Relaxed crystal structures

FeBe4Al (F-43m), relaxed in LDA:
{"group": "F-43m", "cell": {"a": 5.883}, "sites": [["Fe", "4a", 0, 0, 0], ["Al", "4c", 0.25, 0.25, 0.25], ["Be", "16e", 0.627, 0.627, 0.627]]}

FeBe3B2 (Imm2), relaxed in r2SCAN:
{"group": "Imm2", "cell": {"a": 3.839, "b": 3.907, "c": 5.474}, "sites": [["Fe", "2a", 0, 0, 0], ["Be", "2b", 0, 0.5, 0.2478], ["B", "4c", 0.2488, 0, 0.3722], ["Be", "4d", 0, 0.2495, 0.6237]]}

FeBe4B (R3m), relaxed in r2SCAN:
{"group": "R3m", "cell": {"a": 4.029, "c": 9.655}, "sites": [["Fe", "3a", 0, 0, 0], ["Be", "3a", 0, 0, 0.2498], ["B", "3a", 0, 0, 0.6279], ["Be", "9b", 0.5008, 0.4992, 0.1267]]}

FeBe3AlB (R3m), relaxed in r2SCAN:
{"group": "R3m", "cell": {"a": 4.124, "c": 9.943}, "sites": [["Fe", "3a", 0, 0, 0], ["Al", "3a", 0, 0, 0.2499], ["B", "3a", 0, 0, 0.6254], ["Be", "9b", 0.5013, 0.4987, 0.1243]]}

FeBe4B (R3m), relaxed in LDA:
{"group": "R3m", "cell": {"a": 3.95, "c": 9.456}, "sites": [["Fe", "3a", 0, 0, 0], ["Be", "3a", 0, 0, 0.2517], ["B", "3a", 0, 0, 0.6283], ["Be", "9b", 0.501, 0.499, 0.1268]]}

FeB2 (Pmmn), relaxed in PBEsol:
{"group": "Pmmn", "origin": 2, "cell": {"a": 4.373, "b": 2.752, "c": 3.732}, "sites": [["Fe", "2a", 0.25, 0.25, 0.1505], ["B", "4f", 0.0458, 0.25, 0.6444]]}
